Relaxed structures: P-3m1 HfS2(0001) on Imm2 SrSi6N8(110)

5 cells of HfS2(0001) on 2 of SrSi6N8(110), with [1-100] along [1-11]; the film is strained by +4.3% and −1.8% in the plane and −0.5% along its normal. The learned potential PET-MAD placed the film on the substrate, for up to three pairs of terminations. DFT then relaxed up to 6 Å on each side of the interface, with the rest of the substrate held and the rest of the film rigid, and the same atoms of each slab alone.

The interface (20 Hf, 64 N, 40 S, 48 Si and 8 Sr atoms), relaxed in r2SCAN+rVV10:
180
Lattice="2.4033 6.0773 0 -7.21 6.0773 0 0 0 60.48" pbc="T T F"
N -4.198 4.016 7.18
N 0.608 4.016 7.18
Si 0.483 2.407 7.444
Si -1.921 8.485 7.444
Si -4.944 4.966 8.303
Si -0.137 4.966 8.303
N -1.733 4.891 8.617
N -4.136 10.968 8.617
N 0.266 1.736 8.949
N -2.138 7.814 8.949
Si -0.004 0.119 9.429
Si -2.408 6.196 9.429
N -4.128 5.882 9.525
N 0.678 5.882 9.525
Sr -2.336 2.981 10.33
Sr -4.74 9.058 10.33
N -6.548 6.016 11.046
N -1.741 6.016 11.046
Si -4.858 5.607 11.11
Si -0.052 5.607 11.11
N -4.544 4.015 11.544
N 0.263 4.015 11.544
N -4.153 6.812 12.181
N 0.654 6.812 12.181
Si -0.089 0.347 12.531
Si -2.493 6.424 12.531
Si -0.054 3.345 13.039
Si -2.457 9.423 13.039
N 0.646 1.758 13.205
N -1.757 7.835 13.205
N -1.757 3.194 13.389
N -4.16 9.271 13.389
Si -4.861 7.684 13.555
Si -0.054 7.684 13.555
Si -2.495 4.617 14.059
Si -4.898 10.694 14.059
N -4.156 4.217 14.398
N 0.65 4.217 14.398
N -4.539 6.998 15.047
N 0.268 6.999 15.047
Si -4.861 5.415 15.479
Si -0.054 5.415 15.479
N -1.757 5.046 15.572
N -4.16 11.123 15.572
Sr 0 1.981 16.295
Sr -2.404 8.058 16.295
N -4.16 4.993 17.018
N 0.646 4.993 17.018
Si -2.457 4.623 17.111
Si -4.861 10.7 17.111
N -2.136 3.04 17.544
N -4.539 9.117 17.544
N -6.56 5.822 18.192
N -1.753 5.822 18.192
Si -4.898 5.422 18.531
Si -0.092 5.422 18.531
Si -2.457 2.355 19.035
Si -4.861 8.432 19.035
N -4.16 6.845 19.202
N 0.646 6.845 19.202
N 0.646 2.204 19.385
N -1.757 8.281 19.385
Si -0.054 0.616 19.551
Si -2.457 6.693 19.551
Si -0.092 3.626 20.055
Si -2.495 9.704 20.055
N -1.753 3.227 20.394
N -4.156 9.304 20.394
N -6.942 6.008 21.043
N -2.136 6.008 21.043
Si -2.457 4.425 21.475
Si -4.861 10.502 21.475
N -4.16 4.056 21.568
N 0.646 4.056 21.568
Sr -4.807 7.068 22.291
Sr 0 7.068 22.291
N -1.757 4.003 23.015
N -4.16 10.08 23.015
Si -0.054 3.633 23.107
Si -2.457 9.71 23.107
N 0.268 2.05 23.54
N -2.136 8.127 23.54
N -4.156 4.831 24.188
N 0.65 4.831 24.188
Si -2.495 4.432 24.527
Si -4.898 10.509 24.527
Si -0.054 1.365 25.031
Si -2.457 7.442 25.031
N -6.564 5.854 25.198
N -1.757 5.854 25.198
N -4.16 7.29 25.381
N 0.646 7.29 25.381
Si -4.861 5.703 25.547
Si -0.054 5.703 25.547
Si -4.907 8.712 26.029
Si -2.479 2.625 26.075
N 0.646 2.247 26.409
N -1.742 8.311 26.395
N -4.503 5.048 27.046
N 0.213 5.029 27.065
Si -2.45 9.524 27.426
Si -0.056 3.434 27.525
N -4.149 9.183 27.488
N -1.726 2.931 27.612
Sr -0.116 0.137 28.149
Sr -2.41 6.016 28.382
N -1.737 9.236 29.014
N 0.71 3.126 29.091
Si -4.759 9.14 29.117
Si -2.455 2.748 29.211
N 0.091 7.174 29.713
N -4.317 7.67 29.756
N -4.098 10.54 29.816
Si -4.897 4.306 30.035
N -1.69 3.893 30.147
Si -0.122 3.659 30.528
N -3.897 5.264 30.866
Si 0.126 6.374 31.118
Si -4.201 6.831 31.11
N 0.645 4.852 31.471
S -0.102 2.535 32.728
S -4.018 11.358 32.945
S -0.633 6.851 33.026
S -3.8 7.673 33.009
S -3.271 4.127 33.206
Hf 0.865 4.753 33.757
Hf -6.018 7.281 34.453
Hf -1.924 2.553 34.586
Hf -2.909 9.87 34.611
Hf -2.539 5.987 34.651
S -5.148 9.335 35.584
S 1.562 6.66 35.669
S -0.984 4.479 35.78
S -1.687 8.052 35.879
S -4.635 5.717 36.003
S 0.084 2.722 38.843
S -3.28 3.938 38.843
S -0.397 6.369 38.843
S -3.761 7.584 38.843
S -4.242 11.23 38.843
Hf -1.994 2.29 40.259
Hf 0.89 4.721 40.259
Hf -2.474 5.936 40.259
Hf -5.839 7.152 40.259
Hf -2.955 9.583 40.259
S -0.705 0.646 41.675
S -1.186 4.292 41.675
S -4.551 5.508 41.675
S -1.667 7.938 41.675
S -5.031 9.154 41.675
S 0.084 2.722 44.701
S -3.28 3.938 44.701
S -0.397 6.369 44.701
S -3.761 7.584 44.701
S -4.242 11.23 44.701
Hf -1.994 2.29 46.116
Hf 0.89 4.721 46.116
Hf -2.474 5.936 46.116
Hf -5.839 7.152 46.116
Hf -2.955 9.583 46.116
S -0.705 0.646 47.532
S -1.186 4.292 47.532
S -4.551 5.508 47.532
S -1.667 7.938 47.532
S -5.031 9.154 47.532
S 0.111 2.634 50.546
S -3.253 3.85 50.546
S -0.369 6.281 50.546
S -3.734 7.496 50.546
S -4.215 11.142 50.546
Hf -1.965 2.206 51.96
Hf 0.919 4.637 51.96
Hf -2.445 5.852 51.96
Hf -5.81 7.068 51.96
Hf -2.926 9.499 51.96
S -1.162 4.198 53.374
S -4.527 5.413 53.374
S 1.722 6.629 53.374
S -1.643 7.844 53.374
S -5.007 9.059 53.374

The strained slab of P-3m1 HfS2(0001) alone (20 Hf and 40 S atoms), relaxed in r2SCAN+rVV10:
60
Lattice="2.4033 6.0773 0 -7.21 6.0773 0 0 0 33.6" pbc="T T F"
S 0.06 2.809 6.621
S -3.303 4.024 6.621
S -0.419 6.456 6.622
S -3.783 7.67 6.621
S -4.265 11.317 6.621
Hf -2.017 2.372 8.036
Hf 0.868 4.805 8.036
Hf -2.497 6.018 8.037
Hf -5.861 7.237 8.034
Hf -2.978 9.667 8.034
S -0.727 0.729 9.449
S -1.208 4.375 9.449
S -4.573 5.591 9.448
S -1.689 8.022 9.448
S -5.054 9.238 9.449
S 0.094 2.699 12.449
S -3.271 3.914 12.449
S -0.387 6.345 12.449
S -3.752 7.561 12.449
S -4.232 11.207 12.449
Hf -1.984 2.267 13.864
Hf 0.899 4.698 13.864
Hf -2.465 5.913 13.864
Hf -5.83 7.129 13.864
Hf -2.946 9.56 13.864
S -0.696 0.623 15.28
S -1.177 4.269 15.28
S -4.541 5.484 15.28
S -1.657 7.915 15.28
S -5.022 9.131 15.28
S 0.094 2.699 18.306
S -3.271 3.914 18.306
S -0.387 6.345 18.306
S -3.752 7.561 18.306
S -4.232 11.207 18.306
Hf -1.984 2.267 19.722
Hf 0.899 4.698 19.722
Hf -2.465 5.913 19.722
Hf -5.83 7.129 19.722
Hf -2.946 9.56 19.722
S -0.696 0.623 21.138
S -1.177 4.269 21.138
S -4.541 5.484 21.138
S -1.657 7.915 21.138
S -5.022 9.131 21.138
S 0.121 2.611 24.152
S -3.244 3.827 24.152
S -0.36 6.258 24.152
S -3.725 7.473 24.152
S -4.205 11.119 24.152
Hf -1.955 2.183 25.566
Hf 0.929 4.614 25.566
Hf -2.436 5.829 25.566
Hf -5.801 7.045 25.566
Hf -2.917 9.476 25.566
S -1.152 4.175 26.979
S -4.517 5.39 26.979
S 1.732 6.605 26.979
S -1.633 7.821 26.979
S -4.998 9.036 26.979
